Relaxed point defects in HgInPSe (R3m)

Each is one defect in a periodic cell, named by the atoms that it adds and removes. Nearby atoms may have rearranged, and its site needn't be the most stable one. Unless it was free, the lattice is the bulk crystal's, which may come from another functional.

One interstitial P atom (Hg12In12P13Se12, charge +2, atomic moments summing to 0.6 μB), loosely relaxed in r2SCAN+rVV10:
49
Lattice="-8.4261 2.4324 -7.0212 -2.1065 -8.5134 -7.0212 -10.5326 1.2162 7.0212" pbc="T T T"
P -10.466 -6.084 -11.604
In -10.516 -3.658 -10.865
Se -4.291 -7.469 -8.251
Se -14.57 -3.556 -8.298
Se -10.429 -3.733 -8.247
Se -8.407 0.014 -8.231
Se -6.347 -3.584 -8.108
Hg -4.331 -5.048 -7.153
Hg -8.377 -4.957 -6.991
Hg -12.452 -4.856 -6.966
Hg -17.063 -4.733 -6.931
Hg -10.233 -1.451 -6.934
P -4.166 -4.919 -4.688
P -6.23 -1.196 -4.57
P -12.592 2.291 -4.636
P -12.609 -4.856 -4.536
P -8.358 -4.907 -4.537
P -16.789 -4.815 -4.512
P -10.428 -1.261 -4.52
P -18.947 -1.208 -4.53
P -14.772 -1.173 -4.376
In -6.242 -6.209 -3.992
In -4.089 -2.455 -4.042
In -12.577 -2.425 -3.863
In -10.434 1.189 -3.851
In -14.709 -6.102 -3.843
In -10.492 -6.054 -3.802
In -8.278 -2.48 -3.788
In -6.256 1.228 -3.825
In -16.888 -2.429 -3.669
In -14.733 1.29 -3.706
P -5.951 -3.783 -1.842
Se -4.01 -2.715 -1.308
Se -10.592 -6.019 -1.192
Se -12.79 -2.436 -1.246
Se -8.869 -2.224 -1.205
Se -6.343 1.169 -1.207
Se -10.604 1.327 -1.245
Se -14.687 1.403 -1.115
Hg -4.373 -0.147 -0.072
Hg -12.649 -0.04 -0.11
Hg -0.057 -0.024 -0.009
Hg -16.82 0.106 -0.019
Hg -8.56 0.202 0.032
Hg -10.867 -3.681 0.074
Hg -7.115 -3.183 0.417
P -12.542 0.016 2.353
P -8.393 0.038 2.477
In -10.491 -1.204 3.195

One interstitial Hg atom (Hg13In12P12Se12, charge +2), loosely relaxed in r2SCAN+rVV10:
49
Lattice="-8.4261 2.4324 -7.0212 -2.1065 -8.5134 -7.0212 -10.5326 1.2162 7.0212" pbc="T T T"
P -10.512 -6.06 -11.594
In -10.498 -3.605 -10.91
Se -10.567 -3.82 -8.302
Se -4.234 -7.095 -8.175
Se -6.385 -3.681 -8.234
Se -14.736 -3.645 -8.237
Se -8.27 -0.126 -8.175
Hg -16.816 -4.911 -7.055
Hg -12.743 -4.937 -7.036
Hg -8.478 -4.902 -7.005
Hg -20.647 -4.637 -6.976
Hg -10.612 -1.705 -6.915
Hg -15.076 -1.403 -6.91
P -8.404 -4.859 -4.571
P -16.823 -4.846 -4.604
P -12.633 -4.842 -4.595
P -18.919 -1.209 -4.6
P -4.199 -4.827 -4.53
P -14.736 -1.204 -4.518
P -10.515 -1.222 -4.539
P -6.293 -1.209 -4.532
P -12.625 2.44 -4.535
In -10.533 -6.071 -3.914
In -10.507 1.218 -3.86
In -6.274 1.241 -3.89
In -6.3 -6.063 -3.831
In -14.728 -6.028 -3.811
In -16.833 -2.436 -3.826
In -12.631 -2.43 -3.807
In -8.398 -2.439 -3.828
In -14.742 1.232 -3.804
In -4.219 -2.422 -3.728
Se -10.372 -5.992 -1.294
Se -6.481 1.265 -1.28
Se -12.634 -2.399 -1.193
Se -8.428 -2.426 -1.215
Se -14.711 1.202 -1.19
Se -10.553 1.201 -1.236
Se -4.341 -2.508 -1.081
Hg -2.065 -1.193 -1.138
Hg -10.56 -3.605 -0.032
Hg -8.538 -0.057 -0.008
Hg -12.615 0.006 0.03
Hg -14.771 -3.307 0.074
Hg -16.574 -0.185 0.074
Hg -4.674 0.159 0.106
P -8.408 0.006 2.434
P -12.62 0.012 2.514
In -10.473 -1.233 3.21

One interstitial In atom (Hg12In13P12Se12, charge +3), loosely relaxed in r2SCAN+rVV10:
49
Lattice="-8.4261 2.4324 -7.0212 -2.1065 -8.5134 -7.0212 -10.5326 1.2162 7.0212" pbc="T T T"
P -10.522 -6.075 -11.534
In -10.478 -3.629 -10.863
Se -10.538 -3.722 -8.254
Se -4.215 -7.23 -8.212
Se -6.412 -3.703 -8.217
Se -14.711 -3.628 -8.209
Se -8.375 -0.032 -8.21
Hg -12.679 -4.857 -7.018
Hg -8.53 -4.928 -6.97
Hg -16.831 -4.825 -7.045
Hg -4.301 -4.607 -6.953
Hg -20.824 -4.718 -6.928
Hg -10.589 -1.536 -6.888
Hg -15.037 -1.383 -6.879
P -16.85 -4.81 -4.594
P -12.59 -4.825 -4.573
P -18.912 -1.239 -4.592
P -8.416 -4.861 -4.54
P -4.198 -4.909 -4.54
P -14.702 -1.196 -4.483
P -10.521 -1.196 -4.484
P -6.351 -1.183 -4.546
P -12.615 2.431 -4.482
In -14.726 -5.952 -3.913
In -4.313 -2.49 -3.867
In -10.525 -6.08 -3.842
In -6.329 -6.073 -3.801
In -16.809 -2.405 -3.799
In -12.613 -2.428 -3.754
In -8.423 -2.446 -3.807
In -14.727 1.23 -3.756
In -10.51 1.227 -3.762
In -6.274 1.251 -3.846
In -2.115 -1.217 -1.808
Se -10.461 -6.042 -1.232
Se -4.266 -2.463 -1.156
Se -8.39 -2.417 -1.193
Se -6.39 1.243 -1.235
Se -12.627 -2.484 -1.128
Se -14.778 1.248 -1.129
Se -10.508 1.23 -1.133
Hg -12.651 -0.013 -0.176
Hg -10.482 -3.656 -0.023
Hg -8.445 -0.046 0.004
Hg -16.672 -0.202 0.06
Hg -4.526 0.112 0.137
P -8.365 0.018 2.449
P -12.633 0.005 2.514
In -10.415 -1.261 3.113

One interstitial In atom (Hg12In13P12Se12, charge +1), loosely relaxed in r2SCAN+rVV10:
49
Lattice="-8.4261 2.4324 -7.0212 -2.1065 -8.5134 -7.0212 -10.5326 1.2162 7.0212" pbc="T T T"
P -10.515 -6.066 -11.573
In -10.52 -3.672 -10.749
Se -4.191 -7.543 -8.248
Se -6.351 -3.665 -8.183
Se -8.624 0.144 -8.245
Se -14.767 -3.719 -8.124
Se -10.449 -3.606 -8.148
Hg -20.863 -4.744 -6.986
Hg -12.581 -4.741 -6.991
Hg -14.815 -1.274 -7.032
Hg -10.734 -1.188 -7.03
Hg -16.879 -4.939 -6.949
Hg -8.465 -4.886 -6.899
Hg -4.424 -5.475 -6.821
Hg -6.944 -1.085 -6.819
P -14.761 -1.225 -4.567
P -10.55 -1.209 -4.583
P -12.645 2.418 -4.582
P -16.863 -4.871 -4.501
P -8.413 -4.852 -4.458
P -12.607 -4.823 -4.539
P -18.971 -1.219 -4.501
P -4.245 -4.967 -4.425
P -6.425 -1.187 -4.42
In -4.201 -2.424 -4.027
In -10.532 1.22 -3.895
In -10.532 -6.078 -3.799
In -14.709 -6.024 -3.825
In -16.858 -2.434 -3.787
In -12.645 -2.395 -3.798
In -14.72 1.194 -3.799
In -6.357 -6.146 -3.697
In -8.506 -2.426 -3.692
In -6.338 1.246 -3.726
Se -4.308 -2.493 -1.334
Se -10.221 1.388 -1.291
Se -10.436 -6.029 -1.18
Se -12.597 -2.369 -1.197
Se -14.672 1.21 -1.197
Se -8.484 -2.426 -1.097
Se -6.237 1.268 -1.125
Hg -4.29 -0.202 -0.008
Hg -8.275 -0.023 0.032
Hg -10.599 -3.642 0.072
In -14.728 -1.214 0.05
Hg -12.067 0.318 0.054
P -8.375 0.01 2.483
P -12.535 0.06 2.474
In -10.465 -1.211 3.198

One interstitial In atom (Hg12In13P12Se12, charge +2, atomic moments summing to 0.6 μB), loosely relaxed in r2SCAN+rVV10:
49
Lattice="-8.4261 2.4324 -7.0212 -2.1065 -8.5134 -7.0212 -10.5326 1.2162 7.0212" pbc="T T T"
P -10.526 -6.074 -11.565
In -10.517 -3.668 -10.775
Se -4.201 -7.593 -8.262
Se -8.674 0.158 -8.26
Se -14.74 -3.712 -8.155
Se -10.461 -3.59 -8.171
Se -6.34 -3.66 -8.127
Hg -20.875 -4.754 -6.972
Hg -12.577 -4.727 -6.967
Hg -14.86 -1.293 -7.019
Hg -10.739 -1.204 -6.989
Hg -4.391 -5.507 -6.879
Hg -8.572 -4.949 -6.905
Hg -16.856 -4.805 -6.917
Hg -6.959 -1.045 -6.877
P -14.747 -1.215 -4.555
P -16.856 -4.852 -4.477
P -8.412 -4.856 -4.476
P -4.224 -4.922 -4.502
P -12.617 -4.833 -4.519
P -18.95 -1.226 -4.478
P -10.552 -1.22 -4.545
P -6.377 -1.192 -4.499
P -12.656 2.419 -4.548
In -4.209 -2.426 -3.919
In -10.542 1.214 -3.879
In -14.723 -6.051 -3.84
In -10.527 -6.076 -3.803
In -16.825 -2.415 -3.751
In -12.655 -2.407 -3.767
In -14.735 1.193 -3.763
In -6.331 1.244 -3.753
In -6.338 -6.118 -3.737
In -8.468 -2.43 -3.738
Se -4.321 -2.501 -1.284
Se -10.201 1.402 -1.278
Se -10.452 -6.036 -1.185
Se -12.592 -2.41 -1.136
Se -8.468 -2.403 -1.134
Se -14.704 1.24 -1.133
Se -6.229 1.248 -1.15
In -14.72 -1.207 -0.127
Hg -4.306 -0.196 0.03
Hg -12.046 0.333 0.035
Hg -10.474 -3.686 0.102
Hg -8.266 -0.025 0.054
P -12.592 0.026 2.425
P -8.39 0.005 2.502
In -10.493 -1.215 3.184

Se in place of one In atom (Hg12In11P12Se13, charge +1), relaxed in r2SCAN+rVV10:
48
Lattice="-8.4261 2.4324 -7.0212 -2.1065 -8.5134 -7.0212 -10.5326 1.2162 7.0212" pbc="T T T"
Hg -10.5 -6.077 -13.888
P -10.476 -6.053 -11.442
In -10.521 -3.584 -10.803
Se -4.137 -7.341 -8.164
Se -14.797 -3.66 -8.175
Se -10.535 -3.566 -8.189
Se -6.304 -3.647 -8.169
Se -8.422 0.072 -8.169
Hg -12.635 -4.889 -7.202
Hg -8.466 -4.895 -7.192
Hg -4.258 -4.929 -7.013
Hg -14.801 -1.246 -6.996
Hg -6.397 -1.234 -7.011
Hg -10.552 -1.15 -7.013
Hg -16.905 -4.899 -6.918
P -12.498 -4.917 -4.696
P -8.502 -4.91 -4.699
P -10.509 -1.178 -4.551
P -12.595 2.433 -4.552
P -16.744 -4.882 -4.471
P -4.251 -4.864 -4.546
P -6.335 -1.255 -4.545
P -14.736 -1.212 -4.528
P -18.918 -1.121 -4.473
Se -10.49 -6.056 -3.864
In -14.63 -6.122 -3.75
In -6.351 -6.104 -3.767
In -16.848 -2.434 -3.766
In -12.579 -2.423 -3.775
In -8.462 -2.448 -3.767
In -4.215 -2.437 -3.774
In -6.252 1.187 -3.781
In -14.708 1.262 -3.775
In -10.49 1.242 -3.746
Se -12.643 -2.492 -1.163
Se -8.469 -2.482 -1.155
Se -4.246 -2.455 -1.16
Se -14.799 1.234 -1.164
Se -6.248 1.163 -1.167
Se -10.621 1.162 -1.145
Se -10.524 -6.093 -0.961
Hg -8.446 0.002 -0.178
Hg -12.795 -0.093 -0.009
Hg -4.16 -0.056 0.007
Hg -10.594 -3.709 0.102
P -8.402 0.144 2.326
P -12.649 -0.007 2.452
In -10.511 -1.102 3.266

P in place of one Hg atom (Hg11In12P13Se12, charge +3), loosely relaxed in r2SCAN+rVV10:
48
Lattice="-8.4261 2.4324 -7.0212 -2.1065 -8.5134 -7.0212 -10.5326 1.2162 7.0212" pbc="T T T"
P -10.5 -6.058 -12.021
In -10.529 -3.61 -10.945
Se -10.535 -3.727 -8.301
Se -14.781 -3.669 -8.171
Se -6.441 -3.718 -8.168
Se -3.941 -7.437 -7.948
Se -8.413 0.31 -7.947
Hg -12.667 -4.91 -7.02
Hg -10.788 -1.409 -7.022
Hg -14.827 -1.265 -6.996
Hg -16.67 -5.046 -6.859
Hg -8.599 -4.967 -6.899
P -10.495 -1.238 -4.597
P -12.644 2.483 -4.6
P -8.463 -4.883 -4.45
P -12.614 -4.837 -4.54
P -4.231 -4.839 -4.543
P -14.7 -1.185 -4.541
P -6.311 -1.238 -4.543
P -16.779 -4.845 -4.415
P -18.912 -1.156 -4.416
In -10.546 1.214 -3.987
In -6.284 1.205 -3.926
In -6.322 -6.064 -3.77
In -16.781 -2.384 -3.761
In -12.605 -2.403 -3.785
In -8.416 -2.437 -3.769
In -4.174 -2.405 -3.807
In -14.707 1.237 -3.786
In -14.648 -6.099 -3.738
In -10.578 -6.104 -3.734
Se -10.449 1.265 -1.329
Se -6.399 1.253 -1.282
Se -4.249 -2.451 -1.199
Se -12.647 -2.403 -1.164
Se -14.726 1.195 -1.164
Se -8.464 -2.46 -1.149
Se -10.704 -6.184 -0.909
P -12.595 -7.268 -0.228
Hg -14.799 -3.442 0.033
Hg -16.701 -0.15 0.033
Hg -4.518 -0.121 -0.002
Hg -8.486 -0.01 0.002
Hg -12.522 0.067 -0.042
Hg -10.603 -3.42 0.158
P -12.606 0.027 2.451
P -8.396 0.011 2.483
In -10.509 -1.116 3.281

P in place of one Hg atom (Hg11In12P13Se12, charge +1), loosely relaxed in r2SCAN+rVV10:
48
Lattice="-8.4261 2.4324 -7.0212 -2.1065 -8.5134 -7.0212 -10.5326 1.2162 7.0212" pbc="T T T"
P -10.606 -6.12 -11.862
In -10.534 -3.67 -10.92
Se -10.523 -3.706 -8.277
Se -14.655 -3.655 -8.187
Se -6.311 -3.637 -8.186
Se -4.153 -7.493 -7.997
Se -8.558 0.183 -7.983
Hg -16.735 -4.853 -6.951
Hg -12.624 -4.924 -6.964
Hg -8.456 -4.885 -7.034
Hg -10.766 -1.375 -6.989
Hg -14.815 -1.258 -7.012
P -4.218 -4.866 -4.568
P -8.395 -4.843 -4.577
P -6.325 -1.215 -4.563
P -16.806 -4.862 -4.476
P -12.609 -4.875 -4.494
P -18.938 -1.167 -4.472
P -14.727 -1.204 -4.546
P -10.541 -1.248 -4.546
P -12.673 2.444 -4.549
In -10.569 1.198 -3.852
In -6.341 1.23 -3.901
In -6.316 -6.071 -3.785
In -16.824 -2.41 -3.779
In -8.418 -2.43 -3.784
In -4.212 -2.432 -3.823
In -14.754 1.215 -3.751
In -14.697 -6.107 -3.714
In -10.462 -6.039 -3.744
In -12.646 -2.437 -3.75
Se -6.384 1.253 -1.259
Se -8.394 -2.363 -1.164
Se -4.253 -2.45 -1.203
Se -10.526 1.221 -1.215
Se -10.295 -5.957 -1.149
Se -12.612 -2.452 -1.133
Se -14.741 1.245 -1.133
P -12.621 -7.268 -0.194
Hg -14.75 -3.631 -0.013
Hg -4.476 -0.105 0.028
Hg -16.831 -0.006 -0.006
Hg -12.634 -0.004 -0.006
Hg -10.471 -3.578 0.073
Hg -8.482 0.026 0.06
P -12.636 0.009 2.475
P -8.422 0.032 2.53
In -10.538 -1.147 3.315

P in place of one Hg atom (Hg11In12P13Se12, charge +2, atomic moments summing to 0.6 μB), loosely relaxed in r2SCAN+rVV10:
48
Lattice="-8.4261 2.4324 -7.0212 -2.1065 -8.5134 -7.0212 -10.5326 1.2162 7.0212" pbc="T T T"
P -10.526 -6.074 -11.894
In -10.528 -3.637 -10.911
Se -10.537 -3.698 -8.27
Se -14.755 -3.663 -8.175
Se -6.404 -3.696 -8.177
Se -4.031 -7.439 -8.009
Se -8.458 0.229 -8.008
Hg -12.663 -4.905 -7
Hg -10.733 -1.359 -7.009
Hg -14.812 -1.256 -7.005
Hg -6.242 -1.319 -7.005
Hg -16.736 -4.98 -6.915
Hg -8.561 -4.945 -6.943
P -4.219 -4.85 -4.552
P -10.507 -1.227 -4.569
P -12.639 2.467 -4.571
P -8.438 -4.868 -4.49
P -16.798 -4.849 -4.454
P -12.613 -4.846 -4.525
P -18.926 -1.17 -4.456
P -14.711 -1.189 -4.544
P -6.313 -1.222 -4.548
In -10.534 1.22 -3.911
In -6.309 1.223 -3.891
In -6.313 -6.065 -3.776
In -16.8 -2.394 -3.776
In -12.617 -2.409 -3.779
In -8.413 -2.429 -3.776
In -4.189 -2.415 -3.812
In -14.719 1.234 -3.778
In -14.676 -6.092 -3.741
In -10.539 -6.082 -3.736
Se -10.476 1.248 -1.265
Se -6.371 1.237 -1.25
Se -12.651 -2.414 -1.159
Se -8.447 -2.44 -1.154
Se -4.242 -2.448 -1.197
Se -14.737 1.2 -1.157
Se -10.574 -6.108 -1.018
P -12.592 -7.269 -0.221
Hg -14.796 -3.534 0.011
Hg -4.442 -0.101 0.011
Hg -12.566 0.043 -0.016
Hg -8.476 -0.011 0.022
Hg -10.582 -3.501 0.103
P -12.614 0.021 2.467
P -8.403 0.018 2.496
In -10.515 -1.143 3.28

P in place of one In atom (Hg12In11P13Se12, charge +2), loosely relaxed in r2SCAN+rVV10:
48
Lattice="-8.4261 2.4324 -7.0212 -2.1065 -8.5134 -7.0212 -10.5326 1.2162 7.0212" pbc="T T T"
P -10.422 -6.022 -11.614
In -10.523 -3.582 -10.846
Se -4.212 -7.282 -8.218
Se -6.428 -3.716 -8.157
Se -10.509 -3.619 -8.213
Se -8.407 -0.017 -8.224
Se -14.652 -3.661 -8.093
Hg -16.759 -4.954 -7.059
Hg -12.498 -4.967 -7.015
Hg -8.563 -4.95 -6.954
Hg -4.357 -4.906 -6.971
Hg -6.427 -1.33 -6.968
Hg -14.747 -1.221 -6.96
Hg -10.555 -1.22 -7.029
P -16.772 -4.861 -4.585
P -18.919 -1.152 -4.592
P -10.498 -1.168 -4.562
P -12.581 2.433 -4.561
P -12.351 -4.977 -4.501
P -4.285 -4.868 -4.516
P -6.359 -1.281 -4.514
P -14.741 -1.214 -4.496
P -8.635 -4.992 -4.447
In -14.651 -6.119 -3.801
P -10.497 -6.057 -3.762
In -16.866 -2.438 -3.765
In -12.56 -2.392 -3.751
In -4.214 -2.435 -3.764
In -6.252 1.187 -3.824
In -14.676 1.265 -3.754
In -10.428 1.274 -3.807
In -6.351 -6.144 -3.682
In -8.496 -2.436 -3.681
Se -10.503 -6.079 -1.513
Se -12.721 -2.498 -1.159
Se -14.842 1.169 -1.161
Se -10.583 1.182 -1.187
Se -6.281 1.213 -1.19
Se -8.392 -2.359 -1.071
Se -4.214 -2.437 -1.149
Hg -10.562 -3.569 -0.048
Hg -12.745 -0.066 -0.046
Hg -0.14 -0.09 -0.017
Hg -4.225 -0.024 -0.006
Hg -8.441 0.155 0.005
P -12.648 -0.006 2.421
P -8.38 0.31 2.52
In -10.518 -1.118 3.213

Hg in place of one Se atom (Hg13In12P12Se11, charge -2), loosely relaxed in r2SCAN+rVV10:
48
Lattice="-8.4261 2.4324 -7.0212 -2.1065 -8.5134 -7.0212 -10.5326 1.2162 7.0212" pbc="T T T"
P -10.483 -6.053 -11.189
In -10.497 -3.566 -10.595
Se -15.171 -3.729 -8.289
Se -6.2 -3.577 -8.196
Se -3.864 -7.425 -8.055
Se -8.356 0.355 -8.061
Se -10.659 -3.524 -8.01
Hg -8.417 -4.859 -7.402
Hg -13.044 -4.767 -7.17
Hg -4.199 -4.975 -7.03
Hg -6.39 -1.145 -7.024
Hg -10.431 -1.001 -7.035
Hg -17.459 -5.131 -6.789
Hg -20.357 -4.464 -6.524
P -8.298 -4.786 -4.898
P -12.644 -4.833 -4.725
P -14.714 -1.196 -4.63
P -10.496 -1.177 -4.55
P -12.585 2.445 -4.552
P -4.166 -4.86 -4.529
P -6.288 -1.174 -4.524
P -16.765 -4.893 -4.365
P -18.938 -1.135 -4.394
In -10.413 -6.005 -4.269
In -6.337 -6.038 -3.86
In -8.396 -2.464 -3.858
In -16.808 -2.405 -3.792
In -12.612 -2.438 -3.845
In -4.18 -2.416 -3.781
In -14.735 1.245 -3.847
In -14.626 -6.063 -3.662
In -10.541 1.212 -3.679
In -6.233 1.206 -3.56
Hg -10.426 -6.064 -1.66
Se -8.708 -2.769 -1.268
Se -4.279 -2.473 -1.158
Se -12.68 -2.379 -1.218
Se -14.714 1.164 -1.218
Se -10.515 1.222 -1.08
Se -6.282 1.044 -0.976
Hg -6.496 -3.756 -0.078
Hg -8.549 -0.417 -0.138
Hg -12.674 -0.019 0.047
Hg -3.978 -0.021 -0.018
Hg -11.077 -4.06 0.195
P -8.402 -0.016 2.3
P -12.59 0.025 2.53
In -10.454 -1.135 3.353

Hg in place of one Se atom (Hg13In12P12Se11, charge -4), loosely relaxed in r2SCAN+rVV10:
48
Lattice="-8.4261 2.4324 -7.0212 -2.1065 -8.5134 -7.0212 -10.5326 1.2162 7.0212" pbc="T T T"
P -10.595 -6.119 -11.168
In -10.49 -3.615 -10.671
Se -14.734 -3.663 -8.275
Se -8.614 0.041 -8.225
Se -3.981 -7.509 -8.064
Se -10.504 -3.746 -8.068
Hg -8.113 -4.753 -7.255
Hg -12.769 -5.003 -7.128
Hg -14.758 -1.285 -6.978
Hg -10.597 -1.272 -7.044
Hg -20.557 -4.835 -6.566
Hg -17.042 -4.027 -6.595
P -8.35 -4.851 -4.774
P -12.664 -4.906 -4.654
P -4.162 -4.879 -4.55
P -10.563 -1.246 -4.551
P -6.297 -1.153 -4.586
P -18.945 -1.254 -4.538
P -14.713 -1.21 -4.476
P -12.678 2.416 -4.548
P -16.771 -4.884 -4.217
In -10.471 -6.102 -4.089
In -8.386 -2.45 -3.919
In -6.308 -6.064 -3.848
In -4.182 -2.414 -3.829
In -14.864 1.276 -3.785
In -14.668 -6.209 -3.693
In -12.627 -2.533 -3.703
In -10.634 1.161 -3.675
In -16.853 -2.39 -3.624
In -6.285 1.214 -3.602
Hg -10.55 -6.845 -1.598
Se -8.409 -2.641 -1.338
Se -4.267 -2.43 -1.19
Se -14.991 1.817 -1.205
Se -12.327 -2.67 -1.098
Se -10.798 1.039 -1.087
Se -16.496 -2.215 -1.045
Se -6.351 1.183 -1.003
Hg -13.319 -0.195 -0.363
Hg -8.631 -0.286 -0.261
Hg -10.435 -4.387 -0.134
Hg -16.931 0.335 -0.061
Hg -14.511 -3.85 -0.028
Hg -4.132 0.036 -0.019
P -8.507 -0.079 2.191
P -12.677 -0.018 2.279
In -10.6 -1.242 3.16

Hg in place of one Se atom (Hg13In12P12Se11, charge -1, atomic moments summing to 0.6 μB), loosely relaxed in r2SCAN+rVV10:
48
Lattice="-8.4261 2.4324 -7.0212 -2.1065 -8.5134 -7.0212 -10.5326 1.2162 7.0212" pbc="T T T"
P -10.506 -6.06 -11.246
In -10.541 -3.598 -10.59
Se -15.129 -3.682 -8.272
Se -6.237 -3.602 -8.196
Se -3.871 -7.423 -8.084
Se -8.347 0.409 -8.068
Se -10.678 -3.515 -8.009
Hg -8.471 -4.895 -7.426
Hg -13.03 -4.788 -7.141
Hg -4.246 -4.996 -7.025
Hg -6.458 -1.179 -7.028
Hg -10.405 -0.982 -7.031
Hg -17.205 -5.148 -6.773
Hg -20.321 -4.358 -6.552
P -8.315 -4.806 -4.919
P -12.65 -4.854 -4.693
P -14.703 -1.189 -4.6
P -10.5 -1.187 -4.552
P -12.597 2.447 -4.552
P -4.185 -4.868 -4.533
P -6.312 -1.197 -4.534
In -10.415 -6.036 -4.26
P -16.819 -4.881 -4.334
P -18.963 -1.15 -4.337
In -6.356 -6.038 -3.87
In -8.412 -2.494 -3.874
In -14.745 1.264 -3.852
In -12.602 -2.452 -3.846
In -16.8 -2.384 -3.789
In -4.202 -2.426 -3.801
In -14.655 -6.073 -3.681
In -10.553 1.205 -3.701
In -6.295 1.178 -3.576
Hg -10.319 -6.018 -1.634
Se -8.662 -2.798 -1.259
Se -4.243 -2.454 -1.172
Se -12.683 -2.431 -1.209
Se -14.761 1.151 -1.214
Se -10.527 1.217 -1.098
Se -6.301 1.015 -0.994
Hg -6.408 -3.7 -0.053
Hg -8.575 -0.426 -0.139
Hg -12.654 -0.031 0.033
Hg -3.973 -0.012 -0.01
Hg -10.965 -3.909 0.245
P -8.427 -0.034 2.302
P -12.618 0.019 2.511
In -10.486 -1.123 3.357

Hg in place of one P atom (Hg13In12P11Se12, charge +1), relaxed in r2SCAN+rVV10:
48
Lattice="-8.4261 2.4324 -7.0212 -2.1065 -8.5134 -7.0212 -10.5326 1.2162 7.0212" pbc="T T T"
Hg -10.536 -6.104 -11.695
In -10.757 -3.544 -10.854
Se -6.385 -3.693 -8.197
Se -10.534 -3.603 -8.204
Se -4.262 -7.205 -8.074
Se -14.736 -3.651 -8.144
Se -8.369 -0.128 -8.101
Hg -8.526 -4.932 -7.024
Hg -14.805 -1.258 -6.966
Hg -16.776 -4.957 -6.926
Hg -12.6 -4.752 -6.938
Hg -10.595 -1.247 -6.93
P -8.467 -4.869 -4.556
P -16.867 -4.89 -4.48
P -12.628 -4.829 -4.473
P -4.331 -4.699 -4.525
P -6.239 -1.398 -4.525
P -19.019 -1.252 -4.48
P -14.75 -1.213 -4.501
P -10.493 -1.212 -4.469
P -12.675 2.504 -4.485
In -6.29 0.986 -3.873
In -10.533 -6.081 -3.751
In -16.88 -2.443 -3.782
In -14.745 -6.023 -3.705
In -6.35 -5.994 -3.734
In -8.387 -2.467 -3.733
In -12.643 -2.412 -3.724
In -4.11 -2.369 -3.67
In -14.759 1.21 -3.73
In -10.821 1.106 -3.558
Se -6.283 1.197 -1.211
Se -10.39 -6.012 -1.105
Se -12.63 -2.361 -1.111
Se -8.427 -2.435 -1.119
Se -4.208 -2.431 -1.071
Se -14.683 1.184 -1.116
Se -10.421 1.281 -1.043
Hg -14.786 -3.496 0.043
Hg -16.734 -0.122 0.045
Hg -10.576 -3.561 0.095
Hg -12.58 0.035 0.116
Hg -8.294 -0.03 0.068
Hg -4.275 -0.038 0.074
P -8.414 -0.007 2.533
P -12.559 0.054 2.58
In -10.502 -1.267 3.289
Hg -10.487 1.207 6.292

Hg in place of one P atom (Hg13In12P11Se12, charge +3), relaxed in r2SCAN+rVV10:
48
Lattice="-8.4261 2.4324 -7.0212 -2.1065 -8.5134 -7.0212 -10.5326 1.2162 7.0212" pbc="T T T"
Hg -10.529 -6.071 -11.851
In -10.479 -3.172 -10.585
Se -4.377 -7.204 -8.168
Se -14.795 -3.641 -8.17
Se -8.428 -0.195 -8.174
Se -10.539 -3.802 -8.134
Se -6.246 -3.61 -8.137
Hg -10.688 -1.333 -7.066
Hg -16.897 -4.942 -7.031
Hg -12.813 -4.883 -6.969
Hg -8.304 -4.794 -6.969
Hg -14.796 -1.249 -6.982
P -16.803 -4.784 -4.574
P -10.494 -1.273 -4.608
P -18.863 -1.215 -4.576
P -12.604 -4.855 -4.528
P -8.38 -4.837 -4.523
P -4.207 -4.839 -4.542
P -14.706 -1.194 -4.537
P -6.295 -1.226 -4.545
In -10.484 -6.055 -3.819
In -14.716 -6.045 -3.789
In -12.631 -2.438 -3.787
In -4.174 -2.41 -3.797
In -14.756 1.226 -3.79
In -6.297 -6.054 -3.742
In -16.779 -2.39 -3.705
In -8.392 -2.426 -3.742
In -10.901 1.011 -3.697
In -5.876 1.018 -3.564
Se -10.524 -6.079 -1.162
Se -4.254 -2.455 -1.184
Se -12.602 -2.358 -1.174
Se -14.664 1.211 -1.176
Se -10.477 1.249 -1.187
Se -8.44 -2.486 -1.149
Se -6.46 1.289 -1.116
Hg -4.393 -0.073 -0.051
Hg -10.621 -3.654 -0.013
Hg -14.636 -3.577 0.025
Hg -8.529 -0.146 0.045
Hg -16.733 0.054 0.021
Hg -12.585 0.031 0.059
P -4.252 0.064 2.409
P -12.6 0.028 2.51
P -8.408 0.025 2.487
In -10.496 -1.207 3.227
Hg -10.662 1.136 6.143

Hg in place of one P atom (Hg13In12P11Se12, charge -1), relaxed in r2SCAN+rVV10:
48
Lattice="-8.4261 2.4324 -7.0212 -2.1065 -8.5134 -7.0212 -10.5326 1.2162 7.0212" pbc="T T T"
Hg -10.133 -5.845 -13.097
In -10.634 -3.686 -11.217
Hg -10.692 -6.176 -9.829
Se -6.357 -3.67 -8.257
Se -10.486 -3.501 -8.317
Se -14.689 -3.648 -8.222
Se -3.916 -7.432 -8.12
Se -8.384 0.329 -8.117
Hg -4.341 -5.003 -7.132
Hg -8.515 -4.916 -7.081
Hg -12.517 -4.784 -7.057
Hg -6.493 -1.261 -7.132
Hg -10.393 -1.082 -7.068
Hg -16.824 -4.832 -7.044
Hg -14.803 -1.252 -7.013
P -16.809 -4.881 -4.564
P -12.615 -4.871 -4.571
P -8.428 -4.859 -4.606
P -4.287 -4.774 -4.648
P -6.282 -1.32 -4.647
P -18.959 -1.164 -4.563
P -10.52 -1.233 -4.566
P -12.653 2.461 -4.564
P -14.743 -1.21 -4.545
In -6.399 1.152 -4.192
In -10.501 -6.059 -3.766
In -6.308 -6.036 -3.816
In -12.641 -2.456 -3.802
In -16.879 -2.44 -3.85
In -8.389 -2.435 -3.814
In -14.775 1.233 -3.801
In -14.727 -6.069 -3.714
In -4.228 -2.437 -3.718
In -10.898 1.011 -3.487
Se -6.16 1.181 -1.293
Se -10.504 -6.07 -1.173
Se -12.658 -2.478 -1.178
Se -8.398 -2.384 -1.199
Se -14.788 1.22 -1.177
Se -4.228 -2.45 -1.114
Se -10.725 1.102 -0.868
Hg -10.489 -3.652 -0.024
Hg -4.031 0.032 -0.043
Hg -8.286 0.064 -0.035
Hg -12.961 -0.194 0.151
P -8.427 0.03 2.451
P -12.662 -0.008 2.574
In -10.52 -1.199 3.31
